Relaxed structures from a DFT study of Fe on W's site beside an adatom of H in free-standing monolayer 2H-WS2

They can include metastable forms and reference structures, such as a clean host or a free molecule. Learned potentials proposed many of the starting structures, and made any amorphous part.

A slab (FeHS72W35, charge -1, net moment 2 μB), relaxed in HSE06:
109
Lattice="18.9535 0 0 -9.4768 16.4142 0 0 0 19" pbc="T T F"
S 3.155 1.821 7.358
S 6.327 1.82 7.376
S 9.484 1.822 7.4
S 12.635 1.82 7.427
S 15.763 1.803 7.443
S -0.013 1.882 7.364
S -1.596 4.572 7.393
S 1.577 4.61 7.357
S 4.74 4.569 7.376
S 7.901 4.561 7.395
S 11.058 4.559 7.411
S 14.211 4.559 7.421
S -3.162 7.299 7.407
S -0.004 7.312 7.393
S 3.163 7.314 7.391
S 6.32 7.302 7.4
S 9.477 7.297 7.411
S 12.635 7.295 7.414
S -4.737 10.025 7.406
S -1.575 10.033 7.401
S 1.587 10.043 7.402
S 4.746 10.045 7.413
S 7.895 10.032 7.427
S 11.054 10.027 7.421
S -6.314 12.746 7.393
S 9.443 12.749 7.443
S -3.146 12.754 7.393
S 0.014 12.767 7.402
S 3.181 12.779 7.428
S -7.853 15.462 7.364
S -4.695 15.475 7.357
S -1.561 15.495 7.391
S 1.596 15.502 7.413
S 6.344 12.792 7.455
S 4.774 15.512 7.455
S 8.033 15.58 7.651
Fe 0.329 0.189 8.776
W 4.735 2.734 8.918
W 7.893 2.732 8.947
W 1.564 2.793 8.898
W 0.002 5.484 8.943
W 3.158 5.481 8.936
W 6.313 5.469 8.947
W -4.726 13.674 8.943
W -6.276 16.372 8.898
W -3.151 16.408 8.936
W 11.048 2.736 8.971
W 14.203 2.744 8.991
W 17.318 2.76 8.958
W -3.156 5.483 8.969
W 9.474 5.469 8.963
W 12.632 5.474 8.973
W -4.735 8.209 8.969
W -1.58 8.213 8.959
W 1.58 8.215 8.953
W 4.738 8.21 8.959
W 7.894 8.2 8.971
W 11.057 8.202 8.973
W -6.306 10.939 8.969
W -3.154 10.939 8.959
W 0.004 10.945 8.96
W 3.161 10.944 8.972
W 6.313 10.941 8.988
W 9.478 10.928 8.991
W 11.049 13.618 8.957
W -1.572 13.675 8.953
W 1.582 13.679 8.972
W 4.746 13.683 9.007
W 0.002 16.412 8.959
W 3.155 16.41 8.988
W 15.758 0.035 9.059
W 7.91 13.628 9.059
S 0.013 1.759 10.391
S 3.136 1.81 10.443
S -7.946 15.546 10.391
S 6.301 1.821 10.49
S 9.461 1.822 10.516
S 12.615 1.829 10.541
S 4.728 4.546 10.49
S -1.566 4.571 10.52
S 1.579 4.565 10.495
S 7.886 4.552 10.508
S 11.048 4.561 10.526
S 14.212 4.579 10.534
S -3.152 7.303 10.526
S 0.004 7.298 10.509
S 3.156 7.291 10.507
S 6.309 7.282 10.516
S 9.474 7.287 10.526
S 12.638 7.296 10.529
S -4.728 10.032 10.526
S -1.575 10.033 10.518
S 1.577 10.028 10.52
S 4.729 10.018 10.53
S 7.892 10.01 10.541
S 11.072 10.018 10.534
S -6.301 12.772 10.52
S -3.154 12.768 10.509
S -0.003 12.765 10.52
S 3.149 12.76 10.539
S -4.733 15.498 10.495
S -1.584 15.501 10.507
S 1.564 15.5 10.531
S 15.781 1.873 10.566
S 6.299 12.729 10.577
S 9.513 12.73 10.566
S 4.697 15.504 10.577
S 7.848 15.473 10.715
H 6.995 14.981 11.643

A slab (FeHS72W35, charge -1, net moment 4 μB), relaxed in HSE06:
109
Lattice="18.9535 0 0 -9.4768 16.4142 0 0 0 19" pbc="T T F"
S 3.127 1.805 7.385
S 6.314 1.82 7.379
S 9.478 1.823 7.394
S 12.633 1.824 7.414
S 15.772 1.821 7.426
S -0.021 1.93 7.355
S -1.599 4.591 7.394
S 1.577 4.613 7.37
S 4.733 4.558 7.379
S 7.895 4.558 7.391
S 11.054 4.559 7.402
S 14.208 4.564 7.41
S -3.162 7.305 7.399
S -0.003 7.317 7.389
S 3.162 7.314 7.388
S 6.318 7.296 7.395
S 9.475 7.293 7.402
S 12.634 7.294 7.405
S -4.731 10.023 7.398
S -1.572 10.035 7.395
S 1.587 10.042 7.395
S 4.745 10.04 7.402
S 7.896 10.028 7.414
S 11.057 10.022 7.41
S -6.3 12.733 7.394
S 9.463 12.748 7.426
S -3.141 12.752 7.388
S 0.014 12.767 7.394
S 3.175 12.775 7.412
S 6.335 12.777 7.426
S -7.815 15.431 7.354
S -4.693 15.473 7.369
S -1.562 15.495 7.387
S 1.591 15.503 7.402
S 4.757 15.511 7.426
S 7.959 15.538 7.553
Fe 0.189 0.108 8.854
W 4.724 2.727 8.928
W 7.888 2.73 8.944
W 1.54 2.8 8.921
W -0.001 5.499 8.945
W 3.161 5.486 8.938
W 6.309 5.466 8.945
W 1.58 8.219 8.95
W -4.715 13.663 8.945
W -1.568 13.673 8.949
W -6.282 16.348 8.92
W -3.145 16.408 8.938
W 9.48 -0.001 8.952
W 15.75 0.033 9.015
W 11.046 2.736 8.961
W 14.203 2.747 8.976
W 17.331 2.775 8.956
W -3.164 5.493 8.962
W 9.471 5.468 8.956
W 12.629 5.474 8.963
W -4.735 8.209 8.961
W -1.579 8.217 8.955
W 4.739 8.21 8.953
W 7.893 8.198 8.961
W 11.055 8.2 8.963
W -6.301 10.927 8.962
W -3.149 10.938 8.954
W 0.007 10.947 8.954
W 3.162 10.945 8.961
W 6.314 10.939 8.973
W 9.481 10.927 8.976
W 7.904 13.623 9.015
W 11.069 13.622 8.955
W 1.583 13.68 8.961
W 4.744 13.682 8.982
W 3.154 16.412 8.973
S 3.12 1.801 10.455
S 6.299 1.82 10.493
S 9.462 1.822 10.51
S 12.618 1.83 10.527
S 0.002 1.875 10.473
S 15.783 1.865 10.543
S 4.726 4.545 10.494
S -1.581 4.591 10.516
S 1.581 4.591 10.499
S 7.884 4.552 10.504
S 11.046 4.559 10.518
S 14.208 4.578 10.525
S -3.155 7.309 10.521
S 0.003 7.31 10.51
S 3.159 7.299 10.505
S 6.31 7.283 10.51
S 9.472 7.286 10.518
S 12.636 7.295 10.52
S -4.725 10.027 10.521
S -1.571 10.036 10.514
S 1.581 10.034 10.515
S 4.733 10.022 10.521
S 7.894 10.012 10.527
S 11.069 10.015 10.525
S -6.291 12.749 10.516
S 9.507 12.736 10.542
S -3.144 12.761 10.51
S 0.003 12.767 10.514
S 3.154 12.764 10.524
S -7.851 15.477 10.473
S -4.71 15.488 10.498
S -1.576 15.5 10.504
S 1.569 15.501 10.52
S 6.303 12.738 10.55
S 4.707 15.504 10.55
S 7.864 15.483 10.612
H 7.106 15.045 11.646

A slab (FeHS72W35, charge -1, net moment 2 μB), relaxed in HSE06:
109
Lattice="18.9535 0 0 -9.4768 16.4142 0 0 0 19" pbc="T T F"
S 15.796 1.823 7.746
S -1.577 4.609 7.744
S 4.697 15.476 7.745
S 3.189 1.791 7.847
S 6.315 1.818 7.819
S 9.467 1.822 7.786
S 12.625 1.82 7.761
S 0.012 1.878 7.763
S 1.597 4.566 7.786
S 4.742 4.555 7.811
S 7.894 4.558 7.797
S 11.051 4.562 7.779
S 14.213 4.57 7.761
S -3.162 7.315 7.776
S 0.005 7.31 7.781
S 3.163 7.297 7.794
S 6.319 7.294 7.801
S 9.476 7.298 7.797
S 12.633 7.304 7.786
S -4.745 10.048 7.803
S -1.587 10.044 7.79
S 1.576 10.033 7.788
S 4.739 10.026 7.794
S 7.903 10.03 7.811
S 11.06 10.036 7.819
S 6.321 12.748 7.786
S -3.186 12.782 7.827
S -0.015 12.767 7.79
S 3.149 12.755 7.781
S 9.52 12.756 7.847
S -1.598 15.499 7.803
S 1.56 15.495 7.776
S 7.857 15.465 7.763
S -6.345 12.8 7.861
S -4.781 15.509 7.861
S -8.042 15.585 8.089
Fe 18.613 0.196 9.169
W 11.059 2.733 9.331
W 14.215 2.735 9.305
W -1.571 2.795 9.289
W -3.159 5.482 9.321
W -0.002 5.483 9.332
W 9.479 5.47 9.348
W 12.639 5.47 9.331
W -4.738 8.209 9.345
W -1.579 8.215 9.339
W 1.581 8.212 9.346
W -0.003 10.944 9.348
W 3.155 10.939 9.346
W 1.573 13.674 9.339
W 4.728 13.674 9.332
W -0.002 16.412 9.345
W 3.15 16.408 9.321
W 6.271 16.377 9.289
W 4.751 2.743 9.387
W 7.905 2.736 9.358
W 1.638 2.76 9.357
W 3.156 5.482 9.358
W 6.322 5.474 9.36
W 4.736 8.208 9.356
W 7.897 8.202 9.36
W 11.059 8.2 9.358
W -6.309 10.94 9.383
W -3.159 10.942 9.363
W 6.307 10.939 9.358
W 9.477 10.928 9.386
W 7.906 13.615 9.357
W -4.746 13.683 9.415
W -1.579 13.678 9.363
W -3.152 16.408 9.383
W 3.202 0.034 9.479
W 11.048 13.624 9.479
S -0.017 1.781 10.793
S 15.81 1.815 10.833
S 7.926 15.538 10.793
S 6.343 1.831 10.932
S 9.494 1.823 10.902
S 12.649 1.822 10.875
S 14.223 4.548 10.875
S -1.582 4.569 10.883
S 1.567 4.576 10.912
S 4.743 4.582 10.925
S 7.907 4.561 10.913
S 11.067 4.553 10.893
S -3.156 7.291 10.893
S -0.003 7.298 10.896
S 3.153 7.304 10.913
S 6.316 7.296 10.916
S 9.48 7.286 10.913
S 12.645 7.281 10.902
S -4.726 10.013 10.921
S -1.574 10.026 10.909
S 1.577 10.032 10.905
S 4.728 10.031 10.913
S 7.88 10.015 10.925
S 11.063 10.005 10.932
S -3.141 12.756 10.935
S 0.007 12.764 10.909
S 3.155 12.767 10.896
S 6.297 12.769 10.913
S -1.557 15.5 10.922
S 1.584 15.501 10.893
S 4.728 15.5 10.884
S 3.178 1.878 10.97
S -6.287 12.709 10.988
S 9.439 12.723 10.97
S -4.673 15.504 10.988
H -8.804 16.028 11.22
S -7.637 15.352 11.256

A slab (FeHS72W35, charge -1, net moment 4 μB), relaxed in HSE06:
109
Lattice="18.9535 0 0 -9.4768 16.4142 0 0 0 19" pbc="T T F"
S 3.18 1.812 7.843
S 6.319 1.823 7.823
S 9.477 1.822 7.802
S 12.642 1.819 7.788
S 15.828 1.805 7.795
S 0.021 1.923 7.77
S -1.575 4.61 7.781
S 1.6 4.585 7.805
S 4.745 4.562 7.817
S 7.9 4.558 7.808
S 11.06 4.557 7.798
S 14.223 4.557 7.788
S -3.161 7.313 7.797
S 0.003 7.315 7.798
S 3.162 7.304 7.805
S 6.32 7.294 7.81
S 9.48 7.293 7.808
S 12.638 7.296 7.802
S -4.745 10.043 7.813
S -1.589 10.044 7.805
S 1.572 10.035 7.803
S 4.732 10.024 7.805
S 7.898 10.024 7.817
S 11.058 10.03 7.823
S 6.306 12.736 7.805
S -6.34 12.786 7.849
S -3.182 12.78 7.83
S -0.016 12.768 7.805
S 3.143 12.754 7.798
S 9.497 12.754 7.843
S 7.821 15.435 7.769
S -4.766 15.512 7.849
S -1.593 15.502 7.813
S 1.563 15.495 7.797
S 4.697 15.473 7.78
S -7.948 15.531 7.962
Fe 18.796 0.091 9.252
W 14.231 2.727 9.338
W -1.541 2.796 9.331
W -3.159 5.485 9.347
W 3.147 16.408 9.347
W 6.285 16.35 9.331
W 3.194 0.036 9.444
W 6.323 -0.002 9.385
W 9.474 -0.002 9.361
W 4.751 2.747 9.387
W 7.908 2.736 9.368
W 11.066 2.73 9.352
W 1.625 2.772 9.371
W 0.003 5.497 9.355
W 3.165 5.492 9.37
W 6.325 5.474 9.369
W 9.484 5.467 9.361
W 12.645 5.465 9.352
W -4.739 8.21 9.361
W -1.58 8.219 9.358
W 1.579 8.217 9.362
W 4.736 8.208 9.367
W 7.899 8.2 9.369
W 11.061 8.198 9.368
W -6.314 10.939 9.385
W -3.163 10.945 9.373
W -0.007 10.947 9.363
W 3.15 10.938 9.362
W 6.302 10.927 9.369
W 9.473 10.926 9.387
W 7.888 13.621 9.37
W 11.042 13.63 9.444
W -4.749 13.685 9.405
W -1.584 13.68 9.373
W 1.569 13.673 9.358
W 4.718 13.663 9.355
S 6.338 1.832 10.937
S 9.492 1.823 10.918
S 12.654 1.82 10.902
S 15.834 1.801 10.866
S 0.004 1.883 10.892
S 14.228 4.545 10.902
S -1.58 4.59 10.908
S 1.584 4.592 10.926
S 4.748 4.58 10.932
S 7.909 4.56 10.923
S 11.069 4.552 10.911
S -3.158 7.299 10.913
S -0.001 7.31 10.919
S 3.157 7.309 10.927
S 6.319 7.295 10.925
S 9.482 7.285 10.923
S 12.644 7.282 10.918
S -4.733 10.02 10.931
S -1.58 10.033 10.925
S 1.572 10.035 10.922
S 4.726 10.026 10.927
S 7.884 10.013 10.932
S 11.059 10.009 10.936
S 6.291 12.746 10.926
S -3.153 12.763 10.939
S -0.002 12.766 10.924
S 3.146 12.761 10.918
S -1.567 15.503 10.931
S 1.577 15.5 10.913
S 4.712 15.488 10.908
S 7.848 15.47 10.892
S 3.178 1.871 10.961
S -6.302 12.726 10.972
S 9.446 12.727 10.961
S -4.695 15.509 10.973
S -7.696 15.386 11.177
H -8.878 16.069 11.231

A slab (FeHS72W35, charge -1, net moment 6 μB), relaxed in HSE06:
109
Lattice="18.9535 0 0 -9.4768 16.4142 0 0 0 19" pbc="T T F"
S -7.779 15.429 7.32
S 3.179 1.829 7.378
S 6.334 1.823 7.398
S 9.484 1.822 7.416
S 12.635 1.818 7.434
S -0.017 1.925 7.364
S -1.593 4.611 7.395
S 1.587 4.594 7.386
S 4.745 4.571 7.397
S 7.903 4.562 7.41
S 11.058 4.558 7.422
S 14.211 4.556 7.424
S -3.164 7.306 7.416
S 0 7.314 7.405
S 3.161 7.309 7.403
S 6.321 7.3 7.413
S 9.477 7.296 7.42
S 12.635 7.294 7.421
S -4.734 10.026 7.416
S -1.577 10.033 7.413
S 1.579 10.036 7.414
S 4.735 10.032 7.42
S 7.893 10.031 7.431
S 11.055 10.027 7.426
S -6.301 12.739 7.412
S -3.145 12.756 7.409
S 0.005 12.763 7.416
S 3.156 12.762 7.434
S 6.31 12.763 7.443
S 9.459 12.761 7.444
S -4.691 15.486 7.388
S -1.564 15.494 7.407
S 1.575 15.497 7.426
S 4.705 15.484 7.436
S 15.797 1.802 7.46
S 7.909 15.535 7.616
Fe 0.288 0.032 8.83
W 3.217 0 8.929
W 4.746 2.739 8.946
W 1.604 2.767 8.928
W 7.901 2.736 8.965
W 11.053 2.734 8.982
W 14.209 2.74 8.992
W -1.577 2.815 8.957
W -3.164 5.488 8.975
W 0.001 5.493 8.957
W 3.161 5.486 8.955
W 6.32 5.472 8.964
W 9.476 5.471 8.974
W 12.635 5.473 8.98
W -4.738 8.21 8.978
W -1.578 8.215 8.971
W 1.581 8.212 8.967
W 4.735 8.205 8.971
W 7.896 8.202 8.979
W 11.057 8.202 8.98
W -6.305 10.932 8.978
W -3.153 10.938 8.973
W -0.001 10.941 8.975
W 3.152 10.934 8.982
W 6.301 10.93 8.992
W 9.479 10.934 8.991
W 7.873 13.601 9.039
W 11.073 13.641 8.965
W -4.721 13.671 8.962
W -1.574 13.673 8.971
W 1.57 13.672 8.985
W 4.719 13.667 9.007
W -3.14 16.408 8.958
W -0.004 16.412 8.976
W 3.135 16.407 8.998
W 6.204 16.385 9.036
S -0.008 1.847 10.457
S 3.163 1.821 10.487
S 6.316 1.824 10.513
S 9.468 1.824 10.533
S 12.624 1.83 10.548
S 15.812 1.847 10.533
S -1.574 4.601 10.533
S 1.587 4.566 10.507
S 4.736 4.557 10.511
S 7.893 4.557 10.525
S 11.052 4.561 10.536
S 14.214 4.569 10.541
S -3.157 7.306 10.534
S 0.004 7.302 10.525
S 3.156 7.292 10.525
S 6.313 7.287 10.529
S 9.475 7.29 10.535
S 12.637 7.295 10.537
S -4.73 10.029 10.537
S -1.578 10.03 10.534
S 1.572 10.024 10.535
S 4.724 10.012 10.542
S 7.894 10.016 10.543
S 11.065 10.021 10.54
S 3.135 12.747 10.55
S -6.298 12.76 10.527
S -3.153 12.764 10.528
S -0.008 12.759 10.538
S -7.846 15.494 10.498
S -4.719 15.502 10.512
S -1.582 15.498 10.529
S 1.551 15.495 10.546
S 6.281 12.718 10.578
S 9.51 12.747 10.553
S 4.657 15.477 10.593
S 7.824 15.457 10.615
H 7.107 15.035 11.68

A slab (FeHS72W35, charge -2, net moment 5 μB), relaxed in r2SCAN+rVV10:
109
Lattice="19.0199 0 0 -9.5099 16.4717 0 0 0 19" pbc="T T F"
S 3.169 1.829 7.383
S 6.345 1.826 7.387
S 9.513 1.827 7.398
S 12.681 1.825 7.413
S 15.845 1.818 7.428
S -0.007 1.905 7.361
S -1.594 4.596 7.396
S 1.585 4.607 7.377
S 4.755 4.58 7.387
S 7.926 4.575 7.396
S 11.097 4.573 7.405
S 14.264 4.572 7.411
S -3.172 7.325 7.402
S -0.003 7.334 7.393
S 3.169 7.332 7.391
S 6.34 7.324 7.398
S 9.51 7.322 7.405
S 12.68 7.32 7.407
S -4.751 10.061 7.402
S -1.583 10.066 7.397
S 1.584 10.07 7.396
S 4.752 10.068 7.402
S 7.922 10.068 7.413
S 11.093 10.065 7.411
S -6.326 12.792 7.396
S -3.159 12.801 7.393
S 0.004 12.807 7.396
S 3.169 12.81 7.409
S 6.332 12.808 7.413
S 9.497 12.812 7.428
S -7.863 15.511 7.361
S -4.727 15.54 7.377
S -1.575 15.548 7.391
S 4.749 15.549 7.413
S 1.586 15.551 7.402
S 7.951 15.571 7.55
Fe 0.154 0.088 8.88
W 4.753 2.743 8.942
W 1.597 2.786 8.935
W 3.166 5.503 8.949
W -6.298 16.46 8.935
W -3.16 16.46 8.949
W 15.778 0.005 9.008
W 7.924 2.742 8.954
W 11.091 2.742 8.967
W 14.262 2.746 8.979
W -1.603 2.777 8.96
W -3.168 5.503 8.967
W 0.001 5.507 8.954
W 6.337 5.49 8.954
W 9.508 5.488 8.963
W 12.679 5.491 8.969
W -4.752 8.237 8.967
W -1.585 8.242 8.961
W 1.583 8.242 8.957
W 4.75 8.235 8.96
W 7.921 8.232 8.967
W 11.096 8.233 8.969
W -6.327 10.975 8.967
W -3.164 10.977 8.961
W 0 10.98 8.96
W 3.163 10.976 8.966
W 6.324 10.975 8.975
W 9.51 10.977 8.979
W -7.906 13.694 8.96
W -4.739 13.718 8.954
W -1.579 13.72 8.957
W 1.578 13.721 8.966
W 4.743 13.718 8.982
W 7.894 13.66 9.008
W -0.002 16.466 8.96
W 3.157 16.46 8.975
S 3.165 1.826 10.49
S 6.334 1.826 10.508
S 9.501 1.827 10.521
S 12.669 1.829 10.534
S 0.01 1.857 10.489
S 15.854 1.853 10.54
S -1.58 4.594 10.526
S 1.589 4.59 10.514
S 4.749 4.571 10.508
S 7.918 4.571 10.517
S 11.09 4.574 10.527
S 14.264 4.583 10.532
S -3.166 7.328 10.529
S 0.002 7.328 10.521
S 3.166 7.321 10.519
S 6.333 7.314 10.521
S 9.507 7.316 10.527
S 12.681 7.321 10.529
S -4.746 10.064 10.53
S -1.582 10.067 10.526
S 1.579 10.063 10.526
S 4.741 10.053 10.53
S 7.919 10.055 10.534
S 11.102 10.06 10.532
S -6.321 12.805 10.526
S -3.162 12.807 10.521
S -0.004 12.806 10.526
S 3.152 12.8 10.534
S 9.533 12.802 10.54
S -7.896 15.55 10.489
S 1.568 15.55 10.53
S -4.739 15.551 10.514
S -1.586 15.551 10.519
S 6.305 12.774 10.56
S 4.706 15.543 10.561
S 7.876 15.527 10.592
H 7.124 15.093 11.639

A slab (FeHS72W35, charge -2, net moment 5 μB), relaxed in r2SCAN+rVV10:
109
Lattice="19.0199 0 0 -9.5099 16.4717 0 0 0 19" pbc="T T F"
S 9.505 1.826 7.841
S 12.675 1.826 7.828
S 15.851 1.829 7.825
S 0.009 1.908 7.8
S -1.585 4.605 7.82
S 1.596 4.592 7.841
S 7.922 4.573 7.848
S 11.093 4.576 7.837
S 14.265 4.581 7.828
S -3.169 7.333 7.835
S 0.002 7.333 7.837
S 3.171 7.325 7.845
S 6.339 7.32 7.849
S 9.51 7.323 7.848
S 12.68 7.326 7.841
S -1.586 10.072 7.843
S 1.582 10.067 7.841
S 4.751 10.062 7.845
S -0.007 12.808 7.842
S 3.16 12.802 7.837
S 6.33 12.793 7.841
S 1.574 15.549 7.835
S 4.729 15.541 7.82
S 7.861 15.509 7.8
S 3.175 1.808 7.883
S 6.336 1.824 7.861
S 4.754 4.57 7.855
S -4.753 10.072 7.85
S 7.929 10.068 7.855
S 11.098 10.071 7.861
S -6.338 12.817 7.876
S -3.177 12.814 7.864
S 9.531 12.817 7.882
S -4.76 15.551 7.876
S -1.59 15.551 7.85
S -7.935 15.561 7.993
Fe 18.89 0.074 9.287
W 4.758 2.746 9.428
W 7.928 2.743 9.411
W 11.096 2.742 9.396
W 14.266 2.744 9.384
W -1.597 2.783 9.377
W 1.604 2.774 9.407
W -3.166 5.503 9.391
W -0.001 5.506 9.397
W 3.168 5.503 9.411
W 6.341 5.491 9.411
W 9.512 5.489 9.404
W 12.682 5.49 9.396
W -4.751 8.236 9.404
W -1.584 8.242 9.401
W 1.584 8.242 9.405
W 4.752 8.237 9.409
W 7.924 8.234 9.411
W 11.098 8.233 9.411
W -6.325 10.975 9.426
W -3.164 10.977 9.415
W 0 10.98 9.406
W 3.164 10.978 9.405
W 6.327 10.975 9.411
W 9.51 10.977 9.428
W -4.747 13.721 9.443
W -1.579 13.722 9.415
W 1.579 13.721 9.401
W 4.741 13.718 9.397
W 7.909 13.694 9.406
W -3.158 16.461 9.426
W 0.001 16.467 9.404
W 3.161 16.461 9.391
W 6.301 16.463 9.377
W 3.228 0.007 9.476
W 11.117 13.671 9.476
S 15.854 1.827 10.933
S -0.008 1.861 10.934
S 7.894 15.547 10.934
S 6.353 1.832 10.982
S 9.519 1.828 10.965
S 12.685 1.827 10.95
S 3.17 1.859 10.995
S -1.589 4.588 10.956
S 1.58 4.595 10.971
S 4.756 4.586 10.977
S 7.93 4.575 10.969
S 11.101 4.571 10.959
S 14.27 4.571 10.95
S -3.166 7.32 10.962
S -0.002 7.327 10.965
S 3.166 7.328 10.973
S 6.338 7.321 10.972
S 9.512 7.316 10.969
S 12.686 7.313 10.965
S -4.741 10.051 10.978
S -1.578 10.062 10.972
S 1.583 10.067 10.969
S 4.746 10.064 10.973
S 7.916 10.058 10.977
S 11.099 10.053 10.982
S -6.304 12.764 11.02
S -3.151 12.799 10.987
S 0.006 12.806 10.972
S 3.163 12.808 10.964
S 6.32 12.805 10.971
S 9.484 12.796 10.995
S -4.697 15.548 11.02
S -1.566 15.551 10.978
S 1.587 15.552 10.962
S 4.741 15.553 10.956
S -7.722 15.439 11.2
H -8.919 16.131 11.2

A slab (FeHS72W35, charge -2, net moment 3 μB), relaxed in r2SCAN+rVV10:
109
Lattice="19.0199 0 0 -9.5099 16.4717 0 0 0 19" pbc="T T F"
S 3.19 1.841 7.362
S 6.356 1.827 7.388
S 9.521 1.826 7.411
S 12.685 1.821 7.434
S -0.004 1.876 7.368
S -1.593 4.587 7.397
S 1.586 4.612 7.367
S 4.761 4.589 7.388
S 7.932 4.579 7.405
S 11.101 4.573 7.421
S 14.266 4.567 7.429
S -3.173 7.321 7.416
S -0.004 7.334 7.403
S 3.17 7.335 7.4
S 6.343 7.33 7.411
S 9.512 7.326 7.421
S 12.681 7.32 7.422
S -4.756 10.062 7.416
S -1.585 10.065 7.41
S 1.585 10.072 7.412
S 4.753 10.074 7.422
S 7.92 10.073 7.434
S 11.089 10.07 7.429
S -6.334 12.797 7.397
S -3.16 12.8 7.403
S 0.006 12.807 7.412
S 3.175 12.813 7.435
S -7.887 15.528 7.368
S -4.722 15.537 7.367
S -1.572 15.548 7.4
S 1.591 15.549 7.422
S 15.836 1.795 7.454
S 6.338 12.823 7.452
S 9.474 12.815 7.453
S 4.765 15.548 7.452
S 7.993 15.595 7.64
Fe 0.299 0.172 8.799
W 3.223 0.001 8.914
W 4.761 2.748 8.936
W 1.613 2.79 8.914
W 7.928 2.743 8.961
W 11.093 2.742 8.983
W 14.263 2.742 9.001
W 17.407 2.772 8.962
W -3.161 5.495 8.98
W 0.002 5.499 8.956
W 3.164 5.5 8.951
W 6.34 5.493 8.961
W 9.511 5.49 8.976
W 12.682 5.491 8.984
W -4.752 8.236 8.982
W -1.586 8.239 8.973
W 1.583 8.24 8.968
W 4.75 8.235 8.973
W 7.922 8.234 8.983
W 11.097 8.235 8.984
W -6.331 10.986 8.98
W -3.166 10.977 8.973
W -0.003 10.979 8.975
W 3.161 10.976 8.986
W 6.323 10.976 9
W 9.507 10.979 9.001
W -4.746 13.723 8.956
W -1.582 13.721 8.968
W 1.577 13.72 8.986
W 4.742 13.718 9.018
W 11.105 13.687 8.962
W -3.164 16.461 8.951
W -0.002 16.466 8.973
W 3.158 16.458 9
W 15.788 -0.001 9.059
W 7.895 13.671 9.059
S 0.017 1.75 10.404
S -7.986 15.61 10.403
S 3.173 1.831 10.478
S 6.334 1.827 10.509
S 9.5 1.827 10.534
S -1.566 4.579 10.536
S 1.586 4.572 10.514
S 4.75 4.57 10.509
S 7.918 4.571 10.526
S 11.092 4.575 10.542
S 14.268 4.585 10.548
S -3.164 7.323 10.542
S 0.002 7.319 10.528
S 3.164 7.313 10.527
S 6.333 7.312 10.534
S 9.509 7.317 10.541
S 12.683 7.322 10.545
S 4.738 10.048 10.549
S -4.749 10.069 10.542
S -1.586 10.065 10.538
S 1.575 10.058 10.54
S 11.106 10.063 10.548
S -6.327 12.824 10.536
S -3.17 12.812 10.528
S -0.011 12.805 10.54
S 1.562 15.549 10.549
S -4.757 15.558 10.514
S -1.594 15.553 10.527
S 12.667 1.83 10.556
S 15.856 1.859 10.568
S 7.919 10.053 10.556
S 3.145 12.796 10.56
S 6.301 12.764 10.595
S 9.539 12.8 10.568
S 4.696 15.544 10.595
S 7.855 15.515 10.722
H 6.98 15.01 11.638

A slab (FeHS72W35, charge -2, net moment 1 μB), relaxed in r2SCAN+rVV10:
109
Lattice="19.0199 0 0 -9.5099 16.4717 0 0 0 19" pbc="T T F"
S -7.84 15.495 7.311
S -4.695 15.525 7.343
S 3.173 1.83 7.35
S 6.35 1.827 7.375
S 9.515 1.827 7.404
S 12.67 1.82 7.435
S -0.023 1.852 7.378
S -1.601 4.588 7.385
S 1.579 4.602 7.365
S 4.752 4.585 7.383
S 7.925 4.581 7.4
S 11.092 4.576 7.415
S 14.255 4.573 7.425
S -3.173 7.321 7.407
S -0.001 7.328 7.4
S 3.171 7.333 7.4
S 6.339 7.332 7.41
S 9.505 7.33 7.417
S 12.675 7.324 7.415
S -4.751 10.059 7.405
S -1.575 10.062 7.402
S 1.596 10.073 7.41
S 4.762 10.084 7.427
S 7.918 10.08 7.439
S 11.084 10.073 7.423
S -6.327 12.786 7.386
S -3.146 12.792 7.387
S 0.021 12.805 7.406
S 3.196 12.823 7.446
S -1.558 15.544 7.388
S 1.603 15.55 7.421
S 15.806 1.804 7.455
S 9.467 12.822 7.457
S 6.365 12.854 7.478
S 4.789 15.563 7.474
S 8.128 15.703 7.793
Fe 0.496 0.175 8.753
W 4.75 2.738 8.923
W 1.562 2.769 8.904
W 3.161 5.492 8.948
W -4.731 13.718 8.937
W -6.287 16.422 8.883
W -3.153 16.46 8.935
W 7.918 2.742 8.953
W 11.081 2.747 8.98
W 14.24 2.751 9.003
W 17.353 2.782 8.963
W -3.162 5.498 8.973
W -0.001 5.489 8.95
W 6.331 5.49 8.957
W 9.503 5.493 8.971
W 12.672 5.498 8.978
W -4.753 8.238 8.972
W -1.585 8.237 8.965
W 1.585 8.238 8.965
W 4.751 8.238 8.973
W 7.919 8.236 8.983
W 11.093 8.239 8.979
W -6.325 10.98 8.97
W -3.16 10.974 8.961
W 0.006 10.977 8.97
W 3.169 10.979 8.99
W 6.331 10.988 9.009
W 9.51 10.982 9.002
W -1.573 13.717 8.956
W 1.585 13.723 8.987
W 4.758 13.733 9.037
W 11.111 13.683 8.951
W 0.002 16.466 8.967
W 3.159 16.46 9.007
W 15.782 0.043 9.097
W 7.923 13.696 9.094
S -0.034 1.712 10.368
S -7.938 15.594 10.401
S 3.152 1.806 10.451
S 6.322 1.822 10.496
S 9.488 1.828 10.527
S -1.574 4.586 10.537
S 1.576 4.551 10.506
S 4.741 4.556 10.501
S 7.91 4.569 10.52
S 11.083 4.581 10.537
S 14.256 4.6 10.544
S -3.165 7.325 10.534
S 0.001 7.313 10.52
S 3.162 7.308 10.524
S 6.329 7.308 10.532
S 9.506 7.318 10.538
S 12.68 7.327 10.538
S -4.743 10.068 10.532
S -1.581 10.062 10.529
S 1.579 10.056 10.538
S 11.111 10.064 10.544
S -6.313 12.82 10.518
S -3.162 12.809 10.514
S -0.007 12.804 10.535
S -4.743 15.549 10.492
S -1.59 15.55 10.516
S 1.56 15.552 10.55
S 12.647 1.837 10.558
S 15.821 1.894 10.588
S 4.743 10.051 10.552
S 7.923 10.054 10.559
S 3.152 12.8 10.564
S 6.317 12.776 10.612
S 9.559 12.8 10.576
S 4.691 15.557 10.618
S 7.87 15.55 10.757
H 7.021 15.045 11.689
